Relaxed structures from a DFT study of these cases:
- bis(ethylbenzene)molybdenum adsorbed on a full inhibitor layer of acetylacetone (enol) (bound by Hacac + NH2* → C5H7O2* + NH3; 3.4 per nm²) on amorphous Si3N4 with 4.3 NH2 and 4.3 NH per nm²
- the reaction [C5H7O2]* + Mo(PhEt)2 → [C5H7O2]Mo(PhEt)* + PhEt (Mo(PhEt)2 = bis(ethylbenzene)molybdenum) at a full inhibitor layer of acetylacetone (enol) (bound by Hacac + NH2* → C5H7O2* + NH3; 3.4 per nm²) on amorphous Si3N4 with 4.3 NH2 and 4.3 NH per nm²
- the reaction Mo(PhEt)2 → Mo(PhEt)* + PhEt (Mo(PhEt)2 = bis(ethylbenzene)molybdenum) at a full inhibitor layer of acetylacetone (enol) (bound by Hacac + NH2* → C5H7O2* + NH3; 3.4 per nm²) on amorphous Si3N4 with 4.3 NH2 and 4.3 NH per nm²
- bis(ethylbenzene)molybdenum adsorbed on a full inhibitor layer of acetylacetone (enol) (bound by Hacac + NH2* → C5H7O2* + NH3; 3.4 per nm²), less one molecule per cell, on amorphous Si3N4 with 4.3 NH2 and 4.3 NH per nm²
- the reaction [C5H7O2]* + Mo(PhEt)2 → [C5H7O2]Mo(PhEt)* + PhEt (Mo(PhEt)2 = bis(ethylbenzene)molybdenum) at a full inhibitor layer of acetylacetone (enol) (bound by Hacac + NH2* → C5H7O2* + NH3; 3.4 per nm²), less one molecule per cell, on amorphous Si3N4 with 4.3 NH2 and 4.3 NH per nm²
- the reaction Mo(PhEt)2 → Mo(PhEt)* + PhEt (Mo(PhEt)2 = bis(ethylbenzene)molybdenum) at a full inhibitor layer of acetylacetone (enol) (bound by Hacac + NH2* → C5H7O2* + NH3; 3.4 per nm²), less one molecule per cell, on amorphous Si3N4 with 4.3 NH2 and 4.3 NH per nm²

They can include metastable forms and reference structures, such as a clean host or a free molecule. Learned potentials proposed many of the starting structures, and made any amorphous part.

A slab (C31H63MoN43O6Si31), relaxed in r2SCAN+rVV10 with the first 39 atoms held:
175
Lattice="10.7284 0 0 0.5929 10.8538 0 0 0 30" pbc="T T F"
H 2.188 4.547 6
H 5.754 2.33 6.18
H 10.494 4.261 6.169
H 3.997 7.335 6.398
H 6.981 8.052 6.418
H 3.483 2.948 6.589
H 6.258 10.457 6.727
H 5.228 4.859 6.786
Si 1.007 4.577 6.898
H 1.956 8.568 7.009
H 10.335 1.802 7.178
N 3.734 6.919 7.282
Si 5.192 1.868 7.478
N 3.711 2.662 7.536
N 8.811 6.255 7.483
H 2.967 10.382 7.474
N 5.474 0.144 7.553
H 8.732 0.884 7.606
H 11.187 8.916 7.608
N 0.959 6.191 7.706
Si 7.428 7.49 7.714
N 8.138 0.096 7.828
Si 4.791 5.75 7.882
Si 2.231 7.385 7.867
N 10.335 8.554 8.019
N 1.193 3.546 8.275
Si 10.277 6.88 8.401
N 3.258 10.443 8.433
Si 10.619 2.415 8.501
N 6.178 6.616 8.522
Si 6.697 0.455 8.707
N 6.376 2.136 8.839
Si 2.889 3.427 8.774
Si 9.291 9.658 8.783
Si 8.696 4.95 8.914
N 7.897 8.588 8.904
N 9.094 3.269 8.985
N 3.942 4.813 9.137
N 2.371 7.853 9.543
N 0.548 1.137 9.545
Si 2.267 0.796 9.613
Si 3.49 9.26 9.63
Si 7.498 3.026 9.846
N 9.783 5.975 9.792
N 7.274 4.739 9.893
N 3.068 2.27 10.008
N 4.985 8.623 10.002
Si 6.642 8.922 10.037
Si 6.426 6.197 10.217
N 7.104 10.534 10.336
N 9.648 10.542 10.298
Si 3.936 5.089 10.829
N 3.433 10.561 10.803
Si 10.531 0.272 10.876
Si 1.97 7.075 11.105
N 7.037 7.59 11.101
N 2.316 5.345 11.315
N 5.017 6.284 11.251
N 7.79 2.458 11.464
Si 10.019 5.766 11.451
Si 8.434 10.358 11.498
Si 3.664 2.448 11.629
N 4.648 3.788 11.606
Si 4.721 7.949 11.623
N 0.977 9.689 11.588
N 0.387 7.057 11.745
N 10.505 4.127 11.806
N 3.047 7.997 12.138
N 4.742 1.267 12.236
N 10.495 1.367 12.237
Si 9.428 2.772 12.297
Si 1.422 4.237 12.334
N 8.981 8.873 12.315
Si 4.386 10.707 12.257
Si 10.652 8.584 12.406
H 5.132 3.986 12.48
N 8.7 6.029 12.533
Si 7.952 7.537 12.517
Si 6.462 1.754 12.558
N 2.218 2.715 12.601
N 5.267 9.281 12.59
Si 2.147 9.37 12.828
N 7.391 0.37 12.895
Si 1.267 1.376 13.193
N 2.942 10.839 13.304
H 8.89 5.612 13.44
H 5.797 9.286 13.455
H 7.781 10.641 13.702
H 3.696 6.117 13.766
N 6.209 2.85 13.851
N 9.066 3.133 13.945
O 1.212 4.911 13.864
N 0.873 8.805 13.855
O 7.16 7.817 13.955
H 7.078 3.224 14.228
H 6.346 5.307 14.185
H 3.789 4.453 14.341
H 9.691 3.814 14.371
H 9.05 2.314 14.541
H 1.003 8.076 14.544
H 5.6 2.497 14.578
C 3.437 5.455 14.599
O 0.676 1.62 14.71
C 1.964 5.477 14.791
C 6.603 7.244 15.018
C 6.694 5.77 15.111
H 10.344 10.755 15.144
O 6.297 10.21 15.155
H 7.741 5.487 15.252
O 9.831 5.806 15.342
H 3.295 1.373 15.453
H 3.949 5.809 15.49
H 8.239 0.711 15.642
H 2.761 3.044 15.637
C 1.226 1.606 15.941
C 1.392 6.1 15.862
C 9.112 0.145 15.988
C 2.648 2.035 16.04
H 6.12 5.385 15.951
C 5.993 7.999 15.976
C 5.857 9.439 16.016
C 10.7 6.314 16.053
H 9.297 10.069 16.396
H 2.065 6.552 16.581
H 5.577 7.448 16.81
H 4.03 10.099 16.869
C 0.455 1.326 17.022
H 10.728 8.257 16.958
C 9.815 0.899 17.075
H 2.984 2.028 17.076
H 8.486 3.791 17.052
C 10.322 7.261 17.164
C 5.077 10.003 17.178
H 9.239 7.318 17.26
H 4.856 0.144 17.417
H 6.295 3.064 17.417
H 10.767 4.327 17.898
H 0.897 1.532 17.993
O 9.127 1.166 18.111
C 8.612 4.038 18.106
H 10.753 6.924 18.11
H 5.112 9.366 18.061
C 6.164 3.434 18.441
H 5.549 4.343 18.365
H 8.177 9.742 18.354
C 9.932 4.254 18.586
H 4.442 2.166 18.813
C 7.522 3.794 18.984
H 7.256 8.401 19.064
H 5.992 1.467 19.321
C 5.412 2.39 19.261
C 7.815 9.312 19.29
Mo 9.192 2.498 19.641
H 0.868 9.376 19.577
H 7.125 10.033 19.733
H 9.588 8.204 19.819
H 1.665 0.53 20.033
C 10.124 4.459 19.997
C 11.178 10.215 20.121
C 8.974 9.004 20.239
H 5.224 2.733 20.28
C 0.64 0.492 20.388
C 7.743 3.983 20.396
H 0.385 4.672 20.386
C 9.848 10.192 20.526
C 9.005 4.436 20.862
H 6.927 3.863 21.097
C 8.729 0.453 21.207
C 0.166 1.542 21.178
H 8.566 8.617 21.179
H 0.847 2.315 21.514
H 7.704 0.411 21.561
C 9.558 1.52 21.657
H 9.166 4.529 21.931
H 9.249 2.155 22.477

A slab (C15H43N43O6Si31), relaxed in r2SCAN+rVV10 with the first 39 atoms held:
138
Lattice="10.7284 0 0 0.5929 10.8538 0 0 0 27.5" pbc="T T F"
H 2.188 4.547 6
H 5.754 2.33 6.18
H 10.494 4.261 6.169
H 3.997 7.335 6.398
H 6.981 8.052 6.417
H 3.483 2.948 6.589
H 6.258 10.457 6.727
H 5.228 4.859 6.786
Si 1.007 4.577 6.898
H 1.956 8.568 7.009
H 10.335 1.802 7.178
N 3.734 6.919 7.282
Si 5.192 1.868 7.478
N 3.711 2.662 7.536
N 8.811 6.255 7.483
H 2.967 10.382 7.474
N 5.474 0.144 7.553
H 8.732 0.884 7.605
H 11.187 8.916 7.608
N 0.959 6.191 7.706
Si 7.428 7.49 7.714
N 8.138 0.096 7.828
Si 4.791 5.75 7.882
Si 2.231 7.385 7.867
N 10.335 8.554 8.019
N 1.193 3.546 8.275
Si 10.277 6.88 8.401
N 3.258 10.443 8.433
Si 10.619 2.415 8.501
N 6.178 6.616 8.522
Si 6.697 0.455 8.707
N 6.376 2.136 8.839
Si 2.889 3.427 8.774
Si 9.291 9.658 8.783
Si 8.696 4.95 8.914
N 7.897 8.588 8.904
N 9.094 3.269 8.985
N 3.942 4.813 9.137
N 2.371 7.853 9.543
N 0.549 1.138 9.549
Si 2.267 0.796 9.614
Si 3.491 9.26 9.63
Si 7.499 3.025 9.843
N 9.781 5.976 9.792
N 7.274 4.739 9.893
N 3.068 2.27 10.009
N 4.986 8.624 10.005
Si 6.643 8.922 10.039
Si 6.425 6.196 10.217
N 7.106 10.533 10.337
N 9.652 10.541 10.299
Si 3.935 5.089 10.829
N 3.433 10.561 10.803
Si 10.535 0.267 10.881
Si 1.97 7.075 11.104
N 7.04 7.587 11.101
N 2.314 5.345 11.313
N 5.015 6.285 11.25
N 7.791 2.453 11.457
Si 10.018 5.765 11.45
Si 8.436 10.359 11.498
Si 3.661 2.45 11.63
N 4.645 3.788 11.607
Si 4.719 7.949 11.626
N 0.979 9.685 11.596
N 0.386 7.056 11.742
N 10.5 4.122 11.795
N 3.046 7.997 12.139
N 4.739 1.267 12.239
N 10.497 1.363 12.246
Si 9.427 2.768 12.291
Si 1.416 4.24 12.331
N 8.983 8.875 12.313
Si 4.382 10.707 12.258
Si 10.652 8.58 12.409
H 5.13 3.983 12.482
N 8.709 6.032 12.544
Si 7.956 7.539 12.515
Si 6.462 1.754 12.553
N 2.214 2.719 12.601
N 5.266 9.282 12.593
Si 2.145 9.365 12.839
N 7.394 0.373 12.896
Si 1.267 1.38 13.198
N 2.939 10.84 13.305
H 8.931 5.643 13.457
H 5.794 9.29 13.46
H 7.784 10.648 13.705
N 6.213 2.861 13.837
H 3.598 6.16 13.776
N 9.065 3.102 13.938
O 1.179 4.916 13.853
N 0.87 8.797 13.86
O 7.171 7.827 13.955
H 6.29 5.343 14.107
H 7.09 3.231 14.201
H 9.649 3.803 14.384
H 3.774 4.513 14.388
H 9.04 2.278 14.525
H 5.62 2.507 14.577
C 3.375 5.504 14.624
H 0.968 8.098 14.585
O 0.736 1.621 14.753
C 1.905 5.448 14.822
H 9.599 0.054 14.871
C 6.587 7.247 14.998
C 6.63 5.769 15.053
H 7.663 5.445 15.209
O 6.333 10.213 15.159
H 3.409 1.703 15.257
O 9.763 5.603 15.382
H 3.87 5.899 15.507
C 1.411 1.345 15.891
H 2.572 3.12 15.908
H 6.019 5.381 15.864
C 9.878 10.85 15.912
C 2.719 2.045 16.036
C 1.308 5.921 15.953
C 6.007 8.002 15.973
C 5.938 9.446 16.044
H 9.115 10.081 16.026
H 8.86 0.965 16.194
C 10.611 5.938 16.216
H 1.959 6.316 16.723
C 0.924 0.509 16.831
H 5.58 7.454 16.804
C 11.035 10.54 16.824
H 3.164 1.856 17.01
H 4.208 10.029 17.125
C 5.292 10.014 17.282
H 5.038 0.183 17.434
C 10.186 6.426 17.572
H 10.36 7.506 17.637
O 10.958 9.614 17.627
H 1.544 0.35 17.705
H 9.127 6.224 17.722
H 5.49 9.411 18.168
H 10.778 5.959 18.362

A slab (C15H43N43O6Si31), relaxed in r2SCAN+rVV10 with the first 39 atoms held:
138
Lattice="10.7284 0 0 0.5929 10.8538 0 0 0 27.5" pbc="T T F"
H 2.188 4.547 6
H 5.754 2.33 6.18
H 10.494 4.261 6.169
H 3.997 7.335 6.398
H 6.981 8.052 6.417
H 3.483 2.948 6.589
H 6.258 10.457 6.727
H 5.228 4.859 6.786
Si 1.007 4.577 6.898
H 1.956 8.568 7.009
H 10.335 1.802 7.178
N 3.734 6.919 7.282
Si 5.192 1.868 7.478
N 3.711 2.662 7.536
N 8.811 6.255 7.483
H 2.967 10.382 7.474
N 5.474 0.144 7.553
H 8.732 0.884 7.605
H 11.187 8.916 7.608
N 0.959 6.191 7.706
Si 7.428 7.49 7.714
N 8.138 0.096 7.828
Si 4.791 5.75 7.882
Si 2.231 7.385 7.867
N 10.335 8.554 8.019
N 1.193 3.546 8.275
Si 10.277 6.88 8.401
N 3.258 10.443 8.433
Si 10.619 2.415 8.501
N 6.178 6.616 8.522
Si 6.697 0.455 8.707
N 6.376 2.136 8.839
Si 2.889 3.427 8.774
Si 9.291 9.658 8.783
Si 8.696 4.95 8.914
N 7.897 8.588 8.904
N 9.094 3.269 8.985
N 3.942 4.813 9.137
N 2.371 7.853 9.543
Si 2.257 0.797 9.61
N 0.536 1.132 9.556
Si 3.485 9.263 9.632
Si 7.501 3.026 9.841
N 9.794 5.966 9.79
N 7.275 4.738 9.894
N 3.065 2.266 10.002
N 4.986 8.641 10.011
Si 6.645 8.918 10.039
Si 6.426 6.198 10.215
N 7.106 10.53 10.346
N 9.652 10.51 10.321
Si 3.931 5.097 10.825
N 3.423 10.567 10.799
Si 10.535 0.257 10.901
Si 1.962 7.077 11.109
N 7.052 7.585 11.088
N 5.013 6.294 11.238
N 2.312 5.347 11.315
N 7.802 2.45 11.454
Si 10.023 5.76 11.456
Si 8.427 10.341 11.515
Si 3.666 2.449 11.617
N 4.651 3.787 11.58
Si 4.701 7.954 11.621
N 0.972 9.683 11.638
N 11.102 7.062 11.743
N 10.517 4.123 11.81
N 3.036 7.993 12.141
N 4.747 1.268 12.235
Si 4.391 10.698 12.241
N 10.507 1.363 12.263
Si 9.444 2.77 12.296
H 5.154 3.993 12.44
Si 1.431 4.24 12.351
Si 10.645 8.572 12.442
N 8.957 8.864 12.387
Si 6.465 1.775 12.544
N 8.718 6.034 12.539
Si 7.915 7.516 12.53
N 2.228 2.711 12.593
N 5.29 9.277 12.598
N 7.4 0.393 12.906
Si 2.153 9.349 12.876
Si 1.289 1.374 13.206
H 8.564 5.332 13.254
N 2.959 10.83 13.302
H 5.22 9.031 13.593
H 7.82 10.663 13.713
N 6.214 2.907 13.803
H 3.705 6.082 13.757
N 9.053 3.183 13.912
O 1.241 4.882 13.896
O 6.958 7.567 13.914
N 0.872 8.781 13.891
H 3.846 4.35 14.091
H 7.025 3.391 14.169
H 9.736 3.731 14.437
H 8.771 2.406 14.496
H 5.517 2.704 14.504
C 3.532 5.309 14.509
H 0.995 8.098 14.628
O 0.809 1.62 14.779
H 9.476 0.102 14.917
C 2.09 5.237 14.859
O 4.326 8.27 14.998
H 9.303 8.464 14.986
H 3.48 1.62 15.116
H 9.151 6.718 15.205
C 7.303 7.776 15.192
H 4.142 5.533 15.381
C 8.75 7.685 15.519
C 1.527 1.219 15.858
C 9.324 0.207 15.994
C 2.871 1.848 15.997
O 10.113 4.813 16.026
H 2.758 2.934 16.056
C 1.648 5.522 16.114
C 4.949 8.206 16.06
H 9.243 1.275 16.211
C 6.384 8.045 16.164
H 9.007 10.543 16.295
C 0.302 5.368 16.631
H 8.936 7.821 16.581
C 1.048 0.323 16.744
C 11.089 10.474 16.739
H 2.396 5.886 16.807
H 3.385 1.491 16.888
H 6.797 8.127 17.162
H 3.14 8.457 17.188
C 4.202 8.3 17.369
O 10.961 9.443 17.393
H 1.712 0.028 17.548
C 10.802 5.936 18.01
H 10.98 7.017 18
H 4.352 7.389 17.955
H 4.598 9.12 17.974
H 9.784 5.731 18.333
H 0.78 5.503 18.723

A slab (C23H53MoN43O6Si31), relaxed in r2SCAN+rVV10 with the first 39 atoms held:
157
Lattice="10.7284 0 0 0.5929 10.8538 0 0 0 30" pbc="T T F"
H 2.188 4.547 6
H 5.754 2.33 6.18
H 10.494 4.261 6.169
H 3.997 7.335 6.398
H 6.981 8.052 6.417
H 3.483 2.948 6.589
H 6.258 10.457 6.727
H 5.228 4.859 6.786
Si 1.007 4.577 6.898
H 1.956 8.568 7.009
H 10.335 1.802 7.178
N 3.734 6.919 7.282
Si 5.192 1.868 7.478
N 3.711 2.662 7.536
N 8.811 6.255 7.483
H 2.967 10.382 7.474
N 5.474 0.144 7.553
H 8.732 0.884 7.606
H 11.187 8.916 7.608
N 0.959 6.191 7.706
Si 7.428 7.49 7.714
N 8.138 0.096 7.828
Si 4.791 5.75 7.882
Si 2.231 7.385 7.867
N 10.335 8.554 8.019
N 1.193 3.546 8.275
Si 10.277 6.88 8.401
N 3.258 10.443 8.433
Si 10.619 2.415 8.501
N 6.178 6.616 8.522
Si 6.697 0.455 8.707
N 6.376 2.136 8.839
Si 2.889 3.427 8.774
Si 9.291 9.658 8.783
Si 8.696 4.95 8.914
N 7.897 8.588 8.904
N 9.094 3.269 8.985
N 3.942 4.813 9.137
N 2.371 7.853 9.543
Si 2.259 0.794 9.614
N 0.539 1.145 9.579
Si 3.489 9.262 9.635
Si 7.501 3.022 9.844
N 9.798 5.962 9.787
N 7.274 4.737 9.895
N 3.086 2.258 9.983
N 4.987 8.634 10.021
Si 6.646 8.918 10.044
Si 6.429 6.199 10.215
N 7.111 10.53 10.35
N 9.656 10.52 10.329
Si 3.92 5.109 10.813
N 3.434 10.566 10.8
Si 10.539 0.262 10.926
Si 1.957 7.078 11.112
N 7.051 7.584 11.091
N 5.017 6.285 11.248
N 2.305 5.344 11.31
N 7.785 2.444 11.463
N 4.661 3.785 11.545
Si 10.021 5.749 11.452
Si 8.431 10.341 11.525
Si 3.676 2.441 11.59
Si 4.706 7.949 11.635
N 0.974 9.676 11.639
N 11.098 7.054 11.748
N 10.501 4.108 11.811
N 3.038 7.988 12.146
N 4.749 1.266 12.214
N 10.517 1.352 12.318
Si 9.436 2.755 12.323
H 5.261 4.083 12.294
Si 1.418 4.229 12.337
Si 4.396 10.687 12.251
Si 10.644 8.567 12.449
N 8.96 8.859 12.386
N 2.228 2.708 12.531
N 8.706 6.018 12.517
Si 7.922 7.511 12.531
Si 6.451 1.742 12.556
N 5.296 9.266 12.615
N 7.402 0.388 12.922
Si 2.153 9.348 12.877
Si 1.324 1.381 13.237
H 8.563 5.319 13.238
N 2.969 10.816 13.303
H 5.284 9.047 13.62
H 3.823 4.688 13.716
H 7.821 10.682 13.748
N 9 3.164 13.925
H 5.379 3.394 13.885
O 1.224 4.847 13.889
O 6.998 7.535 13.926
N 0.875 8.773 13.893
N 6.193 2.794 13.953
H 3.531 6.383 14.048
H 7.025 3.367 14.131
H 8.685 2.403 14.519
H 3.398 2.674 14.457
H 9.667 3.713 14.475
C 3.489 5.383 14.488
H 0.989 8.086 14.625
O 1.05 1.709 14.841
C 2.092 5.061 14.885
H 9.363 6.61 14.957
O 4.508 8.264 15.148
H 3.981 1.101 15.19
C 7.366 7.402 15.212
H 4.171 5.338 15.337
H 9.246 8.354 15.255
C 3.43 2.081 15.364
H 8.42 0.525 15.534
C 8.823 7.375 15.517
C 2.041 1.702 15.795
Mo 5.732 1.791 15.997
O 10.122 4.575 16.046
H 7.113 9.8 15.974
H 11.191 10.656 15.971
C 5.042 7.75 16.133
H 3.887 2.64 16.24
C 1.717 5.03 16.189
C 6.441 7.384 16.208
C 7.67 0.775 16.278
C 7.195 10.719 16.538
H 8.991 7.204 16.578
C 0.398 4.756 16.736
H 8.511 2.736 16.75
H 2.508 5.206 16.906
C 7.721 2.02 16.955
C 1.785 1.419 17.084
C 11.21 10.576 17.058
H 6.828 7.191 17.201
H 3.194 7.731 17.218
H 1.091 9.696 17.294
C 4.247 7.525 17.395
C 5.611 0.18 17.516
H 10.209 10.438 17.464
C 0.561 0.899 17.709
H 5.371 10.362 17.686
H 2.593 1.632 17.779
H 4.384 6.505 17.762
C 6.701 2.362 17.891
H 7.233 4.42 17.943
C 5.679 1.416 18.204
C 0.297 4.687 18.234
H 4.618 8.187 18.183
H 0.476 3.65 18.547
H 10.015 4.95 18.547
C 6.776 3.679 18.609
H 1.03 5.32 18.734
O 0.197 1.325 18.795
H 5.764 4.033 18.841
H 4.905 1.688 18.913
H 8.589 3.16 19.682
C 7.596 3.559 19.896
H 7.707 4.527 20.391
H 7.114 2.874 20.596

A slab (C15H43N43O6Si31), relaxed in r2SCAN+rVV10 with the first 39 atoms held:
138
Lattice="10.7284 0 0 0.5929 10.8538 0 0 0 27.5" pbc="T T F"
H 2.188 4.547 6
H 5.754 2.33 6.18
H 10.494 4.261 6.169
H 3.997 7.335 6.398
H 6.981 8.052 6.417
H 3.483 2.948 6.589
H 6.258 10.457 6.727
H 5.228 4.859 6.786
Si 1.007 4.577 6.898
H 1.956 8.568 7.009
H 10.335 1.802 7.178
N 3.734 6.919 7.282
Si 5.192 1.868 7.478
N 3.711 2.662 7.536
N 8.811 6.255 7.483
H 2.967 10.382 7.474
N 5.474 0.144 7.553
H 8.732 0.884 7.605
H 11.187 8.916 7.608
N 0.959 6.191 7.706
Si 7.428 7.49 7.714
N 8.138 0.096 7.828
Si 4.791 5.75 7.882
Si 2.231 7.385 7.867
N 10.335 8.554 8.019
N 1.193 3.546 8.275
Si 10.277 6.88 8.401
N 3.258 10.443 8.433
Si 10.619 2.415 8.501
N 6.178 6.616 8.522
Si 6.697 0.455 8.707
N 6.376 2.136 8.839
Si 2.889 3.427 8.774
Si 9.291 9.658 8.783
Si 8.696 4.95 8.914
N 7.897 8.588 8.904
N 9.094 3.269 8.985
N 3.942 4.813 9.137
N 2.371 7.853 9.543
N 0.547 1.137 9.549
Si 2.266 0.796 9.613
Si 3.491 9.26 9.631
Si 7.498 3.025 9.842
N 9.783 5.975 9.792
N 7.274 4.739 9.893
N 3.068 2.269 10.008
N 4.986 8.625 10.009
Si 6.644 8.92 10.039
Si 6.425 6.197 10.217
N 7.105 10.533 10.337
N 9.651 10.537 10.302
Si 3.935 5.091 10.829
N 3.431 10.561 10.803
Si 10.534 0.266 10.882
Si 1.967 7.076 11.105
N 7.046 7.584 11.095
N 2.314 5.347 11.312
N 5.016 6.287 11.253
N 7.793 2.454 11.457
Si 10.018 5.765 11.451
Si 8.434 10.356 11.501
Si 3.662 2.45 11.628
N 4.645 3.789 11.604
Si 4.714 7.95 11.629
N 0.977 9.684 11.598
N 11.112 7.058 11.742
N 10.503 4.123 11.802
N 3.043 7.997 12.141
N 4.74 1.267 12.238
N 10.499 1.363 12.246
Si 9.428 2.769 12.291
Si 1.42 4.242 12.334
N 8.978 8.873 12.323
Si 4.383 10.706 12.255
Si 10.649 8.58 12.412
H 5.131 3.983 12.478
N 8.706 6.028 12.541
Si 7.95 7.533 12.516
Si 6.463 1.757 12.55
N 2.216 2.72 12.6
N 5.267 9.281 12.596
Si 2.144 9.366 12.841
N 7.395 0.377 12.896
Si 1.27 1.382 13.197
N 2.939 10.841 13.302
H 8.912 5.617 13.448
H 5.758 9.283 13.485
H 7.777 10.651 13.703
N 6.212 2.87 13.829
H 3.625 6.146 13.786
N 9.064 3.104 13.937
O 1.196 4.917 13.856
O 7.138 7.802 13.942
N 0.868 8.798 13.862
H 7.083 3.253 14.191
H 6.256 5.34 14.185
H 9.685 3.764 14.396
H 3.783 4.492 14.38
H 8.982 2.278 14.515
H 5.612 2.527 14.568
C 3.397 5.485 14.629
H 0.967 8.101 14.589
O 0.753 1.628 14.757
C 1.926 5.44 14.827
H 9.614 0.079 14.874
C 6.646 7.24 15.041
C 6.666 5.762 15.103
H 3.442 1.639 15.223
H 7.699 5.416 15.198
O 6.349 10.205 15.159
O 9.787 5.614 15.38
H 3.9 5.864 15.514
C 9.306 0.003 15.915
C 1.444 1.319 15.877
H 2.645 3.07 15.892
C 2.768 1.991 16.011
H 6.102 5.391 15.957
C 1.333 5.91 15.962
H 9.139 10.083 16.02
C 6.171 8.012 16.058
C 6.143 9.458 16.121
H 8.875 0.965 16.214
C 10.634 5.944 16.218
H 1.986 6.298 16.733
C 0.963 0.473 16.811
C 11.055 10.536 16.825
H 5.834 7.48 16.938
H 3.219 1.784 16.979
H 5.196 0.274 17.409
C 5.843 10.045 17.478
C 10.203 6.445 17.566
H 10.355 7.529 17.611
O 10.96 9.623 17.642
H 1.604 0.281 17.663
H 9.147 6.228 17.72
H 4.907 9.646 17.875
H 6.635 9.766 18.178
H 10.803 6.007 18.366

A slab (C23H53MoN43O6Si31), relaxed in r2SCAN+rVV10 with the first 39 atoms held:
157
Lattice="10.7284 0 0 0.5929 10.8538 0 0 0 30" pbc="T T F"
H 2.188 4.547 6
H 5.754 2.33 6.18
H 10.494 4.261 6.169
H 3.997 7.335 6.398
H 6.981 8.052 6.417
H 3.483 2.948 6.589
H 6.258 10.457 6.727
H 5.228 4.859 6.786
Si 1.007 4.577 6.898
H 1.956 8.568 7.009
H 10.335 1.802 7.178
N 3.734 6.919 7.282
Si 5.192 1.868 7.478
N 3.711 2.662 7.536
N 8.811 6.255 7.483
H 2.967 10.382 7.474
N 5.474 0.144 7.553
H 8.732 0.884 7.606
H 11.187 8.916 7.608
N 0.959 6.191 7.706
Si 7.428 7.49 7.714
N 8.138 0.096 7.828
Si 4.791 5.75 7.882
Si 2.231 7.385 7.867
N 10.335 8.554 8.019
N 1.193 3.546 8.275
Si 10.277 6.88 8.401
N 3.258 10.443 8.433
Si 10.619 2.415 8.501
N 6.178 6.616 8.522
Si 6.697 0.455 8.707
N 6.376 2.136 8.839
Si 2.889 3.427 8.774
Si 9.291 9.658 8.783
Si 8.696 4.95 8.914
N 7.897 8.588 8.904
N 9.094 3.269 8.985
N 3.942 4.813 9.137
N 2.371 7.853 9.543
Si 2.265 0.796 9.616
N 0.547 1.141 9.554
Si 3.491 9.26 9.631
Si 7.498 3.025 9.844
N 9.781 5.976 9.788
N 7.275 4.738 9.894
N 3.067 2.27 10.01
N 4.985 8.623 10.004
Si 6.642 8.923 10.038
Si 6.426 6.196 10.216
N 7.106 10.534 10.337
N 9.651 10.544 10.3
Si 3.938 5.085 10.83
N 3.432 10.56 10.804
Si 10.532 0.274 10.888
Si 1.974 7.071 11.103
N 7.039 7.588 11.098
N 2.319 5.341 11.316
N 5.019 6.282 11.252
Si 10.022 5.765 11.443
N 7.789 2.451 11.46
Si 8.437 10.357 11.5
Si 3.657 2.445 11.634
N 4.645 3.783 11.608
Si 4.721 7.947 11.625
N 0.977 9.691 11.599
N 0.389 7.054 11.734
N 10.507 4.122 11.783
N 3.049 7.993 12.138
N 4.736 1.263 12.241
N 10.49 1.367 12.257
Si 9.428 2.774 12.286
Si 1.418 4.231 12.326
N 8.987 8.873 12.312
Si 4.379 10.704 12.261
Si 10.655 8.576 12.403
H 5.131 3.979 12.481
N 8.706 6.028 12.527
Si 7.96 7.538 12.507
Si 6.459 1.746 12.554
N 2.211 2.712 12.608
N 5.268 9.28 12.592
Si 2.148 9.362 12.835
N 7.387 0.365 12.899
Si 1.26 1.375 13.228
N 2.938 10.833 13.309
H 8.941 5.665 13.447
H 5.783 9.28 13.467
H 7.79 10.641 13.712
N 6.215 2.848 13.842
H 3.669 6.091 13.811
N 9.071 3.165 13.929
O 1.181 4.918 13.852
N 0.881 8.769 13.854
H 6.371 5.311 14.028
O 7.175 7.822 13.951
H 7.088 3.229 14.201
H 9.667 3.893 14.313
H 3.749 4.41 14.341
H 9.128 2.367 14.548
H 1.012 8.025 14.527
H 5.603 2.512 14.575
C 3.403 5.407 14.624
O 0.717 1.629 14.764
C 1.929 5.435 14.807
C 6.675 5.726 14.991
C 6.589 7.201 14.967
H 7.711 5.428 15.17
O 6.256 10.158 15.221
H 8.945 0.741 15.313
H 3.417 1.376 15.289
O 9.802 5.889 15.288
H 10.42 10.095 15.424
H 3.91 5.734 15.527
H 2.825 2.974 15.768
H 6.058 5.301 15.778
C 1.354 6.015 15.904
C 5.952 7.911 15.942
C 1.374 1.423 15.952
C 2.783 1.907 16.008
C 5.819 9.348 16.045
C 9.85 10.82 16.014
C 10.667 6.247 16.093
H 7.554 2.786 16.365
H 8.942 10.353 16.399
H 9.992 3.387 16.475
H 2.029 6.401 16.659
H 5.518 7.323 16.741
H 4.009 10.015 16.933
C 0.728 0.908 17.019
H 3.196 1.761 17.005
H 10.419 8.102 17.117
C 10.064 0.508 17.159
C 5.048 9.852 17.242
C 8.001 3.085 17.306
C 10.268 7.035 17.315
C 9.375 3.467 17.361
H 5.113 4.545 17.541
H 9.214 6.871 17.53
H 5.564 2.082 17.55
H 5.454 10.811 17.559
H 1.299 0.868 17.942
H 5.05 9.148 18.074
H 10.876 6.778 18.184
O 9.733 0.007 18.398
C 5.757 2.68 18.447
H 3.828 3.697 18.405
C 4.891 3.943 18.424
C 7.222 3 18.506
C 10.016 3.706 18.609
H 0.35 3.909 18.648
Mo 9.045 1.752 18.677
H 5.477 2.065 19.308
H 5.086 4.56 19.303
C 7.845 3.369 19.736
C 9.235 3.653 19.806
H 7.299 3.192 20.658
H 9.716 3.778 20.767
